Relaxed structures from a DFT study of an O vacancy near the interface of amorphous HfO2 on amorphous InGaZn4O7

They can include metastable forms and reference structures, such as a clean host or a free molecule. Learned potentials proposed many of the starting structures, and made any amorphous part.

A periodic cell (Ga11Hf40In11O156Zn44, charge +2), relaxed in r2SCAN:
262
Lattice="11 0 0 0 11 0 0 0 26.5684" pbc="T T T"
O 4.403 8.623 0.138
O 10.97 7.122 0.576
O 2.961 6.485 0.659
In 1.467 2.523 0.834
O 6.804 8.978 0.872
O 9.726 9.494 0.898
Zn 0.17 10.781 1.02
Zn 7.314 7.101 1.081
O 6.15 5.547 1.321
Zn 2.804 8.378 1.31
Zn 5.832 1.836 1.448
O 5.155 0.001 1.508
O 1.329 4.489 1.477
In 7.997 10.55 1.532
O 1.815 9.931 1.634
O 10.816 1.59 1.962
Zn 4.373 5.945 1.955
Zn 3.316 0.048 2.15
O 7.722 1.483 2.25
Zn 10.189 7.938 2.188
Zn 5.548 9.195 2.4
O 2.579 1.831 2.497
O 5.281 3.297 2.605
O 8.847 4.139 2.636
Ga 9.248 2.372 2.684
Zn 6.868 4.35 2.687
O 8.43 7.241 2.77
O 4.314 7.811 2.811
Zn 1.449 5.205 3.211
O 7.079 9.972 3.543
Zn 0.899 1.812 3.67
O 3.389 5.493 3.727
O 0.1 6.503 3.719
In 3.652 3.174 3.795
O 10.246 9.147 3.989
O 3.998 10.452 3.981
In 8.998 5.68 4.096
Zn 8.168 8.604 4.315
Zn 5.779 0.198 4.361
O 9.858 1.857 4.42
O 1.622 3.516 4.405
Ga 3.731 7.215 4.439
O 7.038 4.826 4.629
Zn 10.083 10.942 4.706
Ga 0.384 7.933 4.848
O 2.21 8.306 4.846
O 4.953 1.955 5.029
O 1.257 0.353 5.094
Ga 2.693 10.095 5.153
Zn 6.244 3.301 5.44
O 8.12 7.208 5.66
Zn 0.83 4.452 5.873
O 9.897 4.922 5.872
Zn 9.349 2.996 5.993
O 4.779 7.252 5.967
Zn 6.486 6.079 6.09
O 9.07 10.565 6.287
O 6.061 10.746 6.337
O 0.002 7.81 6.639
Zn 4.491 1.094 6.747
Ga 1.213 1.377 6.669
O 7.633 2.386 6.736
Zn 5.398 8.965 6.793
O 0.085 2.787 6.93
O 5.329 4.504 6.869
O 3.404 10.144 6.897
Ga 7.653 0.48 6.982
O 2.796 2.001 7.299
O 1.906 5.263 7.271
Zn 3.831 5.575 7.319
In 9.316 6.577 7.312
Zn 10.232 9.531 7.444
O 0.584 0.026 7.813
O 7.619 5.445 8.009
Zn 1.38 6.994 8.098
O 5.266 1.846 8.446
In 6.531 3.555 8.389
Zn 0.515 3.985 8.449
O 6.312 8.242 8.371
Ga 2.507 10.141 8.545
O 7.67 0.191 8.789
O 10.704 5.723 8.76
O 9.365 8.381 8.802
O 3.488 6.721 8.955
O 1.446 8.716 8.976
Zn 3.365 2.128 9.124
Ga 0.386 0.93 9.46
Zn 4.626 8.216 9.526
Zn 5.71 0.362 9.559
In 6.749 6.387 9.642
O 4.17 10.069 9.614
O 2.174 0.559 9.788
O 0.256 2.686 9.819
In 7.664 9.278 9.852
O 5.351 4.812 10.011
O 7.362 3.087 10.388
In 10.891 8.959 10.432
O 10.152 10.972 10.367
Zn 8.155 1.286 10.484
Ga 10.243 5.923 10.521
In 3.466 5.519 10.658
O 3.963 2.248 10.924
O 8.412 6.12 10.924
O 6.067 7.928 10.906
O 6.823 10.942 11.118
O 0.462 7.104 11.189
Zn 5.582 3.281 11.38
O 8.943 8.925 11.54
In 3.344 10.905 11.54
Zn 8.379 4.238 11.658
O 10.376 4.519 11.71
Zn 10.801 2.64 11.753
O 1.546 9.775 11.918
O 2.283 4.589 12.051
O 3.721 6.95 12.158
Zn 2.038 7.947 12.225
O 9.081 1.64 12.266
Zn 9.454 10.695 12.277
Zn 2.706 2.632 12.387
Zn 8.319 7.417 12.601
O 4.722 9.734 12.634
Ga 5.191 7.954 12.685
O 0.998 1.786 12.968
Zn 6.382 10.79 12.998
O 5.112 4.025 13.137
Zn 0.429 5.509 13.109
O 3.755 0.982 13.343
O 6.587 7.006 13.452
O 8.155 4.106 13.567
Zn 3.416 5.058 13.687
Zn 1.047 10.849 13.717
O 6.549 1.643 13.763
O 1.401 7.094 13.819
Ga 8.288 2.285 13.898
O 9.601 6.637 13.869
O 10.216 9.961 13.882
Zn 6.458 5.068 14.002
O 7.191 9.57 14.279
O 2.917 3.175 14.383
Zn 10.758 8.12 14.388
O 10.899 4.244 14.621
Zn 4.09 10.268 14.617
Hf 4.801 2.248 14.665
O 4.553 8.178 14.721
O 2.217 9.701 14.855
Hf 1.096 2.667 14.994
O 9.361 1.518 15.175
Hf 9.272 5.245 15.373
Hf 2.606 7.704 15.445
Hf 8.76 10.308 15.388
O 3.099 5.738 15.467
O 1.01 0.82 15.592
O 7.27 5.87 15.629
Hf 6.532 7.826 15.568
O 4.758 0.673 15.971
O 5.095 3.763 16.015
O 8.504 8.315 16.103
O 8.201 3.725 16.218
O 0.676 7.945 16.184
O 7.526 0.476 16.501
O 10.264 9.982 16.638
O 1.81 3.296 16.797
Hf 1.331 10.265 16.887
O 5.394 6.581 17.023
O 5.899 9.112 17.016
O 9.835 6.01 17.132
Hf 8.727 2.046 17.245
Hf 3.365 4.615 17.152
O 2.93 8.79 17.187
Hf 6.603 4.702 17.386
Hf 10.13 8.013 17.5
Hf 5.85 0.079 17.656
O 1.958 0.696 18.087
O 10.242 3.501 18.07
Hf 4.484 7.924 18.206
O 10.175 1.017 18.288
O 7.248 2.873 18.337
O 2.974 6.235 18.312
Hf 0.906 2.298 18.517
O 4.887 4.258 18.491
O 7.688 5.801 18.731
O 0.354 9.385 18.663
O 8.754 8.664 18.911
O 7.521 0.313 18.964
O 4.748 9.884 18.965
O 5.096 1.489 19.196
O 2.322 3.809 19.192
Hf 9.564 5.096 19.191
O 0.277 6.836 19.31
Hf 9.372 10.597 19.567
O 5.641 7.41 19.838
Hf 4.188 3.226 20.092
Hf 1.842 5.674 20.084
Hf 7.21 1.985 20.317
Hf 7.665 7.687 20.296
O 8.648 3.634 20.39
Hf 1.08 8.773 20.4
O 0.628 1.999 20.519
O 2.761 7.563 20.61
O 2.399 10.312 20.564
Hf 4.358 10.971 20.552
O 10.947 4.668 20.746
O 8.987 1.115 20.84
O 8.98 6.395 20.932
O 5.898 3.413 21.105
O 10.878 10.341 21.059
O 3.332 1.671 21.173
O 3.566 4.987 21.191
O 8.35 9.51 21.279
O 6.171 0.509 21.417
Hf 10.008 2.734 21.576
Hf 4.69 7.375 21.674
Hf 1.583 0.721 21.831
O 4.712 9.438 21.882
O 10.947 7.972 22.079
O 6.715 7.974 22.161
O 1.407 5.94 22.321
Hf 10.218 5.885 22.462
O 7.857 2.526 22.663
O 5.733 5.879 22.657
Hf 6.593 10.028 22.703
Hf 9.885 9.863 22.852
O 10.844 1.14 22.955
O 1.728 3.248 22.95
Hf 6.542 4.064 22.965
O 1.633 9.705 22.993
Hf 2.953 4.67 23.14
O 10.302 3.932 23.217
O 8.277 5.48 23.431
O 3.565 7.304 23.366
Hf 1.529 7.699 23.481
O 8.279 10.879 23.548
O 4.624 3.476 23.628
O 2.386 0.991 23.763
O 8.832 8.265 23.799
Hf 7.117 7.067 24.092
O 5.712 0.588 24.226
Hf 0.534 2.473 24.483
O 10.962 6.707 24.508
O 6.027 8.872 24.496
Hf 7.766 1.509 24.633
O 10.783 9.663 24.743
Hf 4.059 1.883 24.847
Zn 9.135 4.144 24.909
O 2.472 5.689 24.861
O 7.179 3.573 24.965
Hf 1.841 10.434 24.965
O 9.545 2.092 25.115
O 5.609 6.113 25.265
O 2.15 8.421 25.307
Hf 3.936 7.171 25.451
O 2.39 2.915 25.574
Hf 9.849 8.089 25.652
O 3.649 0.024 25.773
O 10.983 4.1 25.763
O 8.198 6.973 25.915
O 0.835 0.867 26.047
Hf 5.56 10.195 26.023
O 7.287 0.373 26.276
Zn 5.907 4.398 26.251
O 5.092 2.615 26.387
Hf 1.092 5.646 26.392

A periodic cell (Ga11Hf40In11O156Zn44, charge +2), relaxed in r2SCAN:
262
Lattice="11 0 0 0 11 0 0 0 26.5684" pbc="T T T"
O 4.394 8.623 0.132
O 10.955 7.132 0.57
O 2.949 6.494 0.661
In 1.486 2.545 0.834
O 6.788 8.962 0.892
O 9.718 9.508 0.892
Zn 0.162 10.8 1.004
Zn 7.31 7.101 1.088
O 6.136 5.555 1.342
Zn 2.801 8.399 1.316
O 5.147 0.003 1.493
Zn 5.82 1.839 1.477
O 1.302 4.505 1.495
In 7.976 10.541 1.534
O 1.808 9.956 1.617
O 10.845 1.595 1.951
Zn 4.371 6.006 1.971
Zn 3.305 0.081 2.144
O 7.729 1.484 2.213
Zn 10.225 7.994 2.18
Zn 5.526 9.214 2.416
O 2.597 1.881 2.503
O 8.875 4.136 2.471
Ga 9.258 2.365 2.609
O 5.354 3.251 2.727
Zn 6.893 4.36 2.675
O 8.467 7.231 2.809
O 4.26 7.858 2.827
Zn 1.523 5.214 3.233
O 7.063 9.968 3.541
Zn 0.899 1.897 3.675
O 3.446 5.511 3.723
O 0.167 6.556 3.656
In 3.665 3.186 3.85
In 9.168 5.599 3.927
O 10.256 9.182 3.968
O 3.967 10.516 3.972
Zn 8.224 8.622 4.294
Zn 5.76 0.159 4.43
O 9.833 1.929 4.372
O 1.633 3.562 4.455
Ga 3.72 7.249 4.484
O 7.227 4.78 4.619
Zn 10.122 0.003 4.713
Ga 0.411 7.966 4.828
O 2.219 8.388 4.886
O 1.21 0.458 5.1
O 4.947 1.94 5.093
Ga 2.663 10.19 5.154
Zn 6.277 3.276 5.396
O 9.897 5.045 5.829
Zn 9.316 3.096 5.884
O 4.895 7.266 5.911
O 7.833 7.541 5.895
Zn 0.908 4.542 5.997
Zn 6.537 5.99 6.012
O 9.061 10.595 6.244
O 6.13 10.672 6.35
O 10.908 7.885 6.585
Zn 6.235 8.718 6.581
Ga 1.223 1.458 6.713
O 7.657 2.425 6.724
O 2.094 5.828 6.699
Zn 4.435 1.105 6.784
O 5.366 4.511 6.808
O 0.048 2.888 6.885
O 3.221 10.473 6.895
Ga 7.668 0.527 6.973
Zn 3.949 5.766 7.17
In 9.273 6.656 7.306
O 2.744 2.223 7.35
Zn 10.201 9.584 7.434
O 0.479 0.124 7.801
Zn 1.5 7.183 7.874
O 7.651 5.433 8.028
O 5.272 1.846 8.429
In 6.511 3.573 8.375
Zn 10.72 3.774 8.545
O 6.441 8.249 8.456
Ga 2.48 10.249 8.565
O 10.668 5.639 8.71
O 7.725 0.223 8.78
O 9.412 8.379 8.803
O 3.554 6.792 8.897
O 1.444 8.786 8.908
Zn 3.378 2.171 9.14
Zn 4.684 8.318 9.431
Ga 0.248 0.857 9.494
Zn 5.752 0.39 9.569
O 4.133 10.15 9.602
In 6.754 6.38 9.669
O 2.063 0.671 9.806
O 10.468 2.449 9.832
In 7.735 9.301 9.88
O 5.331 4.799 9.985
Zn 8.231 1.336 10.443
O 7.342 3.098 10.391
In 10.931 8.882 10.437
O 10.127 10.806 10.427
Ga 10.272 5.899 10.497
In 3.455 5.598 10.585
O 4.014 2.135 10.939
O 8.439 6.09 10.921
O 5.999 7.895 10.917
O 0.543 7.037 11.135
O 6.876 10.933 11.108
Zn 5.573 3.286 11.375
In 3.348 10.93 11.542
O 8.944 8.821 11.567
Zn 8.379 4.225 11.659
O 10.407 4.487 11.691
Zn 10.697 2.58 11.834
O 2.327 4.544 11.932
O 1.583 9.744 11.895
O 3.714 6.871 12.244
O 9.027 1.557 12.321
Zn 2.065 7.937 12.265
Zn 9.378 10.608 12.3
Zn 2.714 2.636 12.363
Zn 8.298 7.352 12.624
O 4.721 9.729 12.623
Ga 5.181 7.94 12.68
O 1.002 1.771 12.935
Zn 6.384 10.774 12.984
O 5.117 3.996 13.139
Zn 0.388 5.498 13.118
O 3.711 0.961 13.386
O 6.568 6.981 13.467
O 8.153 4.074 13.566
Zn 3.419 5.093 13.613
Zn 1.041 10.83 13.7
O 6.517 1.614 13.787
O 1.377 7.065 13.821
Ga 8.253 2.252 13.928
O 9.604 6.593 13.878
O 10.22 9.933 13.893
Zn 6.45 5.04 14.016
O 2.905 3.204 14.344
O 7.199 9.557 14.271
Zn 10.741 8.097 14.407
O 10.886 4.208 14.615
Zn 4.077 10.256 14.617
Hf 4.776 2.242 14.666
O 4.548 8.186 14.729
O 2.198 9.669 14.841
Hf 1.11 2.656 14.981
O 9.346 1.495 15.2
Hf 9.263 5.207 15.388
O 3.105 5.727 15.442
Hf 8.759 10.293 15.394
Hf 2.601 7.686 15.451
O 1.018 0.806 15.569
O 7.27 5.854 15.635
Hf 6.527 7.814 15.57
O 4.736 0.669 15.988
O 5.084 3.754 16.021
O 8.501 8.3 16.107
O 8.179 3.695 16.22
O 0.673 7.918 16.193
O 7.509 0.455 16.502
O 10.265 9.965 16.643
O 1.813 3.285 16.785
Hf 1.328 10.256 16.879
O 5.386 6.575 17.019
O 5.895 9.102 17.021
Hf 3.362 4.617 17.134
O 9.825 5.992 17.134
O 2.928 8.789 17.182
Hf 8.707 2.02 17.264
Hf 6.595 4.696 17.394
Hf 10.131 7.996 17.51
Hf 5.834 0.074 17.652
O 1.947 0.69 18.078
O 10.231 3.49 18.074
Hf 4.479 7.922 18.204
O 10.173 1.004 18.29
O 2.961 6.235 18.298
O 7.241 2.885 18.354
Hf 0.9 2.293 18.513
O 4.875 4.265 18.491
O 7.682 5.806 18.737
O 0.361 9.369 18.665
O 8.75 8.664 18.913
O 7.527 0.337 18.956
O 4.742 9.88 18.97
O 5.089 1.489 19.199
O 2.311 3.807 19.188
Hf 9.56 5.09 19.194
O 0.255 6.816 19.298
Hf 9.364 10.596 19.573
O 5.629 7.401 19.838
Hf 4.18 3.228 20.088
Hf 1.832 5.672 20.076
Hf 7.205 1.991 20.329
Hf 7.657 7.674 20.288
O 8.642 3.635 20.401
Hf 1.081 8.782 20.407
O 0.624 1.997 20.516
O 2.752 7.559 20.607
O 2.396 10.318 20.571
Hf 4.356 10.973 20.555
O 10.942 4.664 20.75
O 8.983 1.117 20.847
O 8.972 6.391 20.939
O 5.886 3.417 21.11
O 10.872 10.345 21.059
O 3.329 1.675 21.173
O 3.55 4.982 21.194
O 8.339 9.509 21.279
O 6.168 0.506 21.419
Hf 10.009 2.734 21.577
Hf 4.682 7.371 21.675
Hf 1.583 0.731 21.838
O 4.711 9.434 21.88
O 10.939 7.974 22.077
O 6.71 7.963 22.156
O 1.395 5.939 22.323
Hf 10.209 5.883 22.467
O 7.841 2.524 22.668
O 5.72 5.879 22.67
Hf 6.597 10.015 22.694
O 1.708 3.236 22.94
Hf 9.883 9.866 22.851
O 10.84 1.14 22.962
Hf 6.528 4.062 22.973
O 1.619 9.709 22.993
Hf 2.93 4.661 23.142
O 10.288 3.933 23.221
O 8.264 5.477 23.443
O 3.555 7.311 23.367
Hf 1.52 7.699 23.482
O 8.274 10.881 23.542
O 4.609 3.478 23.637
O 2.399 0.991 23.762
O 8.82 8.267 23.798
Hf 7.106 7.066 24.095
O 5.702 0.604 24.238
Hf 0.518 2.479 24.491
O 10.949 6.712 24.506
O 6.027 8.877 24.49
Hf 7.757 1.503 24.632
O 10.773 9.671 24.744
Hf 4.058 1.888 24.861
Zn 9.119 4.144 24.916
O 2.454 5.693 24.86
O 7.158 3.565 24.975
Hf 1.836 10.44 24.963
O 9.533 2.098 25.124
O 5.601 6.118 25.28
O 2.138 8.426 25.307
Hf 3.92 7.169 25.453
O 2.382 2.933 25.564
Hf 9.838 8.095 25.647
O 3.64 0.029 25.78
O 10.974 4.109 25.765
O 8.189 6.977 25.922
O 0.834 0.883 26.035
Hf 5.55 10.195 26.022
O 7.29 0.346 26.263
Zn 5.89 4.404 26.256
O 5.059 2.634 26.429
Hf 1.081 5.653 26.401

A periodic cell (Ga11Hf40In11O156Zn44, charge +1, net moment 1 μB), relaxed in r2SCAN:
262
Lattice="11 0 0 0 11 0 0 0 26.5684" pbc="T T T"
O 4.394 8.615 0.118
O 10.948 7.129 0.568
O 2.946 6.486 0.66
In 1.485 2.545 0.838
O 6.777 8.962 0.903
O 9.712 9.505 0.895
Zn 0.151 10.804 1.012
Zn 7.308 7.105 1.099
O 6.136 5.556 1.34
Zn 2.814 8.394 1.329
O 5.146 0.002 1.485
Zn 5.81 1.84 1.485
O 1.291 4.505 1.493
In 7.971 10.54 1.545
O 1.816 9.96 1.575
O 10.838 1.599 1.954
Zn 4.372 5.999 1.976
Zn 3.302 0.085 2.139
O 7.726 1.489 2.208
Zn 10.225 7.992 2.187
Zn 5.519 9.221 2.438
O 2.595 1.881 2.502
O 8.867 4.143 2.475
Ga 9.252 2.372 2.623
O 5.336 3.263 2.711
Zn 6.883 4.361 2.685
O 8.46 7.241 2.808
O 4.25 7.857 2.825
Zn 1.513 5.22 3.234
O 7.058 9.977 3.545
O 0.16 6.571 3.643
Zn 0.893 1.905 3.678
O 3.441 5.51 3.71
In 3.662 3.19 3.861
In 9.153 5.611 3.935
O 10.257 9.192 3.964
O 3.97 10.523 3.962
Zn 8.23 8.639 4.308
Zn 5.757 0.171 4.445
O 9.829 1.94 4.383
O 1.627 3.57 4.443
Ga 3.705 7.242 4.491
O 7.214 4.791 4.618
Zn 10.126 0.011 4.724
Ga 0.411 7.971 4.832
O 2.216 8.406 4.857
O 1.209 0.463 5.091
O 4.95 1.949 5.093
Ga 2.668 10.2 5.152
Zn 6.28 3.286 5.419
O 9.896 5.058 5.823
Zn 9.325 3.111 5.916
O 4.904 7.277 5.892
O 7.84 7.546 5.889
Zn 0.914 4.566 5.99
Zn 6.542 5.998 6.034
O 9.045 10.585 6.236
O 6.125 10.685 6.356
O 2.104 5.889 6.61
O 10.91 7.901 6.584
Zn 6.224 8.726 6.575
Ga 1.225 1.474 6.704
O 7.657 2.43 6.73
Zn 4.426 1.135 6.803
O 5.358 4.513 6.806
O 0.068 2.92 6.885
O 3.227 10.479 6.89
Ga 7.668 0.532 6.977
Zn 3.941 5.769 7.177
O 2.75 2.232 7.324
In 9.279 6.669 7.312
Zn 10.209 9.598 7.438
O 0.453 0.156 7.784
Zn 1.53 7.191 7.881
O 7.641 5.451 8.006
In 6.5 3.588 8.391
O 6.436 8.253 8.44
O 5.243 1.876 8.455
Zn 10.88 3.809 8.576
Ga 2.51 10.261 8.57
O 10.692 5.674 8.706
O 7.715 0.233 8.785
O 9.406 8.399 8.805
O 3.532 6.823 8.857
O 1.431 8.822 8.893
Zn 3.338 2.304 9.155
Zn 4.675 8.3 9.422
Ga 0.268 0.871 9.486
Zn 5.739 0.41 9.571
O 4.147 10.145 9.609
In 6.739 6.386 9.66
O 2.085 0.69 9.784
O 10.528 2.478 9.835
In 7.718 9.304 9.881
O 5.334 4.814 9.987
Zn 8.223 1.338 10.448
O 7.345 3.1 10.401
In 10.929 8.898 10.428
O 10.142 10.83 10.428
In 3.317 5.472 10.487
Ga 10.274 5.912 10.495
O 8.438 6.104 10.908
O 6.048 7.942 10.9
O 3.994 2.153 10.972
O 0.546 7.054 11.126
O 6.867 10.948 11.112
Zn 5.561 3.311 11.368
In 3.357 10.946 11.534
Zn 8.388 4.235 11.648
O 8.948 8.843 11.568
O 10.399 4.496 11.684
Zn 10.72 2.59 11.827
O 1.599 9.748 11.903
O 2.244 4.571 12.104
O 3.729 6.832 12.129
Zn 2.103 7.92 12.204
O 9.044 1.566 12.316
Zn 9.397 10.621 12.296
Zn 2.712 2.645 12.401
Zn 8.294 7.359 12.603
Ga 5.17 7.914 12.615
O 4.711 9.707 12.62
O 1.002 1.768 12.961
Zn 6.378 10.756 12.978
Zn 0.539 5.431 13.071
O 5.127 3.982 13.161
O 3.731 0.945 13.403
O 6.553 6.983 13.448
O 8.165 4.075 13.565
Zn 3.465 5.096 13.627
Zn 1.05 10.828 13.699
O 6.532 1.594 13.798
O 1.4 7.095 13.795
Ga 8.26 2.25 13.911
O 9.582 6.615 13.875
O 10.223 9.939 13.9
Zn 6.462 5.044 14.002
O 7.186 9.553 14.286
O 2.932 3.172 14.399
Zn 10.753 8.087 14.357
O 10.914 4.221 14.61
Zn 4.081 10.244 14.606
Hf 4.795 2.226 14.68
O 4.53 8.17 14.728
O 2.198 9.694 14.87
Hf 1.12 2.657 14.996
O 9.337 1.498 15.2
Hf 9.276 5.215 15.345
O 3.105 5.726 15.448
Hf 2.592 7.687 15.432
Hf 8.757 10.287 15.397
Hf 6.519 7.813 15.549
O 0.995 0.816 15.6
O 7.268 5.859 15.624
O 4.746 0.659 16.004
O 5.1 3.748 16.037
O 8.484 8.305 16.12
O 8.188 3.711 16.222
O 0.659 7.922 16.173
O 7.523 0.445 16.527
O 10.254 9.966 16.659
O 1.816 3.288 16.81
Hf 1.32 10.245 16.876
O 5.386 6.556 17.022
O 5.883 9.089 17.017
Hf 3.373 4.611 17.133
O 9.818 5.984 17.111
Hf 8.721 2.033 17.246
O 2.916 8.765 17.187
Hf 6.602 4.696 17.383
Hf 10.122 7.983 17.492
Hf 5.838 0.057 17.658
O 1.945 0.67 18.093
O 10.239 3.484 18.075
Hf 4.474 7.911 18.194
O 10.164 1.002 18.3
O 7.244 2.865 18.346
O 2.963 6.215 18.316
Hf 0.904 2.278 18.517
O 4.884 4.258 18.5
O 7.691 5.811 18.743
O 0.369 9.335 18.663
O 8.756 8.646 18.921
O 7.505 0.298 18.987
O 4.735 9.866 18.976
O 5.089 1.48 19.205
O 2.311 3.789 19.211
Hf 9.576 5.091 19.183
O 0.235 6.765 19.279
Hf 9.352 10.586 19.571
O 5.62 7.385 19.835
Hf 4.182 3.22 20.09
Hf 1.827 5.657 20.078
Hf 7.205 1.981 20.322
Hf 7.654 7.647 20.276
O 8.642 3.625 20.396
Hf 1.083 8.785 20.41
O 0.621 1.986 20.521
O 2.737 7.547 20.62
O 2.396 10.312 20.587
Hf 4.359 10.964 20.561
O 10.939 4.648 20.757
O 8.978 1.107 20.851
O 8.97 6.376 20.947
O 5.889 3.405 21.115
O 10.868 10.339 21.057
O 3.332 1.666 21.18
O 3.553 4.977 21.204
O 8.336 9.496 21.285
O 6.165 0.501 21.43
Hf 10.003 2.728 21.576
Hf 4.68 7.353 21.673
Hf 1.582 0.731 21.846
O 4.718 9.418 21.878
O 6.711 7.942 22.149
O 10.942 7.963 22.071
O 1.391 5.923 22.329
Hf 10.206 5.873 22.471
O 7.846 2.52 22.675
O 5.72 5.866 22.673
Hf 6.614 9.994 22.679
O 1.702 3.215 22.934
Hf 9.889 9.859 22.853
O 10.835 1.129 22.968
Hf 6.525 4.05 22.978
O 1.602 9.704 23.002
Hf 2.921 4.642 23.144
O 10.285 3.923 23.224
O 3.556 7.305 23.369
O 8.262 5.467 23.454
Hf 1.521 7.689 23.478
O 8.275 10.873 23.541
O 4.604 3.468 23.637
O 2.397 0.978 23.771
O 8.823 8.258 23.794
Hf 7.104 7.06 24.097
O 5.7 0.613 24.252
Hf 0.51 2.47 24.496
O 10.946 6.71 24.504
O 6.044 8.88 24.483
Hf 7.753 1.491 24.634
O 10.762 9.674 24.754
Hf 4.057 1.877 24.866
Zn 9.112 4.135 24.918
O 2.448 5.682 24.857
O 7.151 3.554 24.98
Hf 1.83 10.431 24.977
O 9.528 2.093 25.131
O 5.598 6.112 25.277
O 2.131 8.414 25.303
Hf 3.912 7.156 25.455
O 2.374 2.931 25.562
Hf 9.834 8.094 25.65
O 3.639 0.02 25.781
O 10.966 4.108 25.763
O 8.181 6.982 25.925
O 0.828 0.883 26.038
Hf 5.552 10.189 26.024
O 7.298 0.332 26.262
Zn 5.888 4.399 26.263
O 5.049 2.632 26.433
Hf 1.074 5.651 26.402
